Relaxed surfaces of SnSe2O6 (Pa-3)

Miller indices refer to the conventional cell with roughly a = 8.2 Å. A slab's termination, or an adsorbate's site, needn't be the most stable one. Unless it was free, the lattice is the bulk crystal's, which may come from another functional.

A (100) slab (48 O, 16 Se and 8 Sn atoms), relaxed in r2SCAN:
72
Lattice="8.2285 0 0 0 8.2285 0 0 0 30.6518" pbc="T T F"
O 1.236 3.157 7.578
O 2.878 7.271 7.578
Se 2.863 3.282 8.167
Se 1.251 7.396 8.167
O 3.464 1.707 8.376
O 0.65 5.821 8.376
O 5.895 0.369 9.258
Sn 0.249 3.981 9.253
O 6.447 4.483 9.258
Sn 3.865 8.095 9.253
O 7.882 2.034 9.53
O 4.461 6.148 9.53
O 2.299 3.733 9.725
O 1.815 7.848 9.725
Se 6.618 1.364 10.476
Se 5.724 5.478 10.476
O 3.931 0.49 11.199
O 0.183 4.604 11.199
O 7.563 0.163 11.254
O 4.78 4.277 11.254
Se 2.718 1.478 11.912
Se 1.396 5.592 11.912
O 1.946 0.316 12.898
O 2.168 4.431 12.898
O 3.768 2.17 13.071
O 0.347 6.284 13.071
Sn 8.155 0.055 13.238
Sn 4.187 4.169 13.238
O 7.97 2.071 13.527
O 4.372 6.185 13.527
O 6.183 3.914 13.607
O 6.159 8.028 13.607
Se 6.913 2.802 14.672
Se 5.43 6.916 14.672
O 3.906 3.886 15.267
O 0.208 8 15.267
O 8.021 3.886 15.385
O 4.322 8 15.385
Se 2.799 2.802 15.98
Se 1.315 6.916 15.98
O 2.069 3.914 17.045
O 2.045 8.028 17.045
O 3.856 2.071 17.125
O 0.258 6.185 17.125
Sn 4.041 0.055 17.414
Sn 0.073 4.169 17.414
O 7.882 2.17 17.581
O 4.461 6.284 17.581
O 6.06 0.316 17.754
O 6.282 4.431 17.754
Se 6.832 1.478 18.74
Se 5.51 5.592 18.74
O 3.448 0.163 19.398
O 0.666 4.277 19.398
O 8.045 0.49 19.453
O 4.297 4.604 19.453
Se 2.504 1.364 20.176
Se 1.61 5.478 20.176
O 6.413 3.733 20.927
O 5.929 7.848 20.927
O 3.768 2.034 21.122
O 0.346 6.148 21.122
O 1.781 0.369 21.394
Sn 4.364 3.981 21.399
O 2.333 4.483 21.394
Sn 7.979 8.095 21.399
O 7.578 1.707 22.275
O 4.764 5.821 22.275
Se 6.978 3.282 22.485
Se 5.365 7.396 22.485
O 5.35 3.157 23.074
O 6.993 7.271 23.074

A (111) slab (72 O, 24 Se and 12 Sn atoms), relaxed in r2SCAN with the first 60 atoms held:
108
Lattice="11.6368 0 0 5.8184 10.0778 0 0 0 30.316" pbc="T T F"
O 4.594 2.199 11.576
O 7.435 2.879 11.576
O 10.012 2.874 11.564
O 5.426 5 11.576
O 15.778 7.234 11.564
O 9.12 10.047 11.564
O 12.869 2.656 11.891
O 7.503 7.682 11.891
O 14.539 9.817 11.891
Se 4.848 0.56 11.991
Se 8.728 3.918 11.991
Se 3.88 5.599 11.991
Se 12.607 2.799 13.574
Se 7.757 7.838 13.574
Se 14.546 9.519 13.574
O 4.586 0.703 13.675
O 8.735 3.62 13.675
O 4.134 5.755 13.675
O 7.443 0.485 14.001
O 10.02 0.481 13.989
O 1.225 1.16 13.989
O 2.517 3.39 14.001
O 7.495 6.203 14.001
O 6.211 8.437 13.989
O 10.352 5.968 14.315
O 12.929 5.981 14.315
O 11.629 8.206 14.315
Sn 0 0 15.158
Sn 5.818 0 15.158
Se 5.818 3.359 15.159
Sn 2.909 5.039 15.158
Sn 8.728 5.039 15.158
Se 11.637 6.719 15.157
O 5.826 1.871 16.001
O 4.526 4.097 16.001
O 7.103 4.11 16.001
O 11.245 1.641 16.327
O 9.96 3.875 16.315
O 14.938 6.688 16.315
O 16.23 8.918 16.327
O 7.435 9.597 16.327
O 10.012 9.593 16.315
O 13.321 4.323 16.641
O 8.72 6.457 16.641
O 12.869 9.375 16.641
Se 2.909 0.559 16.742
Se 9.698 2.24 16.742
Se 4.848 7.279 16.742
Se 13.576 4.479 18.325
Se 8.728 6.159 18.325
Se 12.607 9.518 18.325
O 2.917 0.261 18.425
O 9.952 2.395 18.425
O 4.586 7.421 18.425
O 12.029 5.078 18.74
O 10.02 7.199 18.74
O 12.861 7.879 18.74
O 8.335 0.03 18.752
O 1.677 2.844 18.752
O 7.443 7.203 18.752
O 6.672 0.476 7.047
O 2.894 4.062 7.047
O 7.889 5.54 7.047
Se 7.395 0.885 8.414
Se 2.888 3.231 8.414
Se 7.173 5.962 8.414
O 13.064 4.045 9.236
O 8.608 6.819 9.236
O 13.238 9.292 9.236
O 6.078 1.57 9.365
O 4.139 4.029 9.365
O 7.238 4.479 9.365
O 11.522 1.5 9.525
O 16.214 9.228 9.525
O 7.175 9.428 9.525
Se 11.637 6.719 9.885
Sn 5.818 3.359 10.321
Se 0 0 10.357
Sn 11.678 3.342 10.431
Sn 8.692 8.371 10.431
Sn 14.541 8.442 10.431
O 11.1 5.308 10.728
O 13.127 6.959 10.728
O 10.684 7.889 10.728
O 6.772 2.189 19.589
O 4.328 3.119 19.589
O 6.355 4.77 19.589
Sn 2.914 1.635 19.885
Sn 8.763 1.706 19.885
Sn 5.777 6.736 19.885
Se 0 0 19.959
Sn 11.637 6.719 19.995
Se 5.818 3.359 20.431
O 10.28 0.65 20.791
O 1.241 0.85 20.791
O 5.934 8.578 20.791
O 10.217 5.599 20.951
O 13.316 6.049 20.951
O 11.377 8.508 20.951
O 4.217 0.786 21.08
O 8.847 3.259 21.08
O 4.391 6.033 21.08
Se 10.282 4.116 21.902
Se 14.568 6.847 21.902
Se 10.06 9.193 21.902
O 9.566 4.538 23.269
O 14.561 6.016 23.269
O 10.783 9.602 23.269
